Relaxed surfaces of ScN3Ti2 (I4/mmm)

Miller indices refer to the conventional cell with roughly a = 3.0 Å, c = 13.0 Å. A slab's termination, or an adsorbate's site, needn't be the most stable one. Unless it was free, the lattice is the bulk crystal's, which may come from another functional.

A (110) slab (12 N, 4 Sc and 8 Ti atoms), relaxed in RPBE:
24
Lattice="4.3606 0 0 -2.1803 6.539 0 0 0 21.4409" pbc="T T F"
Sc 0 0 7.416
N 2.18 0 7.39
N 0 2.248 7.47
N 2.18 4.291 7.47
Ti 2.18 2.227 7.644
Ti 0 4.312 7.644
N 0 0 9.575
Sc 2.18 0 9.634
N 2.18 2.209 9.608
N 0 4.331 9.608
Ti 0 2.189 9.694
Ti 2.18 4.35 9.694
Ti 2.18 2.189 11.747
Ti 0 4.35 11.747
Sc 0 0 11.807
N 0 2.209 11.833
N 2.18 4.331 11.833
N 2.18 0 11.866
Ti 0 2.227 13.797
Ti 2.18 4.312 13.797
Sc 2.18 0 14.025
N 2.18 2.248 13.971
N 0 4.291 13.971
N 0 0 14.051

A (110) slab with H added as an adsorbate (1 H, 24 N, 8 Sc and 16 Ti atoms), relaxed in RPBE with the first 24 atoms held:
49
Lattice="2.1803 6.539 0 -8.7213 0 0 0 0 21.4409" pbc="T T F"
N -6.541 0 6.14
N -2.18 0 6.14
Sc -4.361 0 6.166
Sc 0 0 6.166
N -4.361 2.248 6.22
N 0 2.248 6.22
N -6.541 4.291 6.22
N -2.18 4.291 6.22
Ti -6.541 2.227 6.394
Ti -2.18 2.227 6.394
Ti -4.361 4.312 6.394
Ti 0 4.312 6.394
N -4.361 0 8.325
N 0 0 8.325
Sc -6.541 0 8.384
Sc -2.18 0 8.384
N -6.541 2.209 8.358
Ti -4.361 2.189 8.444
N -2.18 2.209 8.358
Ti 0 2.189 8.444
N -4.361 4.331 8.358
N 0 4.331 8.358
Ti -6.541 4.35 8.444
Ti -2.18 4.35 8.444
Ti -6.543 2.216 10.501
Ti -2.178 2.183 10.494
Ti -4.411 4.347 10.514
Ti 0.051 4.353 10.507
N -2.18 0.002 10.621
N -4.359 2.209 10.592
N -0.001 2.209 10.588
N -6.542 4.321 10.583
N -2.178 4.324 10.584
Sc -6.537 6.515 10.579
N -4.361 6.528 10.624
Sc -2.184 6.534 10.562
Ti -2.169 4.315 12.539
Ti -4.348 2.231 12.555
Ti -0.012 2.198 12.551
N -6.536 2.234 12.701
N -2.185 2.244 12.713
N -4.344 4.28 12.686
N -0.012 4.289 12.697
Sc -2.177 0.001 12.801
N -0.002 0.093 12.771
Ti -6.559 4.269 12.772
Sc -4.365 6.535 12.798
N -2.179 6.519 12.795
H -6.528 4.41 14.549

A (110) slab with H added as an adsorbate (1 H, 24 N, 8 Sc and 16 Ti atoms), relaxed in RPBE with the first 24 atoms held:
49
Lattice="2.1803 6.539 0 -8.7213 0 0 0 0 21.4409" pbc="T T F"
N -6.541 0 6.14
N -2.18 0 6.14
Sc -4.361 0 6.166
Sc 0 0 6.166
N -4.361 2.248 6.22
N 0 2.248 6.22
N -6.541 4.291 6.22
N -2.18 4.291 6.22
Ti -6.541 2.227 6.394
Ti -2.18 2.227 6.394
Ti -4.361 4.312 6.394
Ti 0 4.312 6.394
N -4.361 0 8.325
N 0 0 8.325
Sc -6.541 0 8.384
Sc -2.18 0 8.384
N -6.541 2.209 8.358
Ti -4.361 2.189 8.444
N -2.18 2.209 8.358
Ti 0 2.189 8.444
N -4.361 4.331 8.358
N 0 4.331 8.358
Ti -6.541 4.35 8.444
Ti -2.18 4.35 8.444
Sc -4.361 0 10.535
Sc 0 0 10.536
Ti -6.549 2.198 10.488
Ti -2.174 2.196 10.486
Ti -4.367 4.343 10.486
Ti 0.008 4.341 10.489
N -6.548 0.001 10.622
N -4.356 2.203 10.572
N -0.005 2.201 10.579
N -6.536 4.338 10.578
N -2.185 4.336 10.572
N 0.007 6.538 10.622
Ti -4.324 2.238 12.534
Ti -0.045 2.324 12.541
Ti -6.496 4.215 12.541
Ti -2.218 4.302 12.534
Sc -6.474 0.012 12.749
N -6.547 2.235 12.734
N -2.175 2.238 12.737
N -4.366 4.301 12.737
N 0.005 4.303 12.734
Sc -0.067 6.527 12.749
N -4.361 0 12.805
N 0 0 13.006
H -0.001 -0.001 14.041
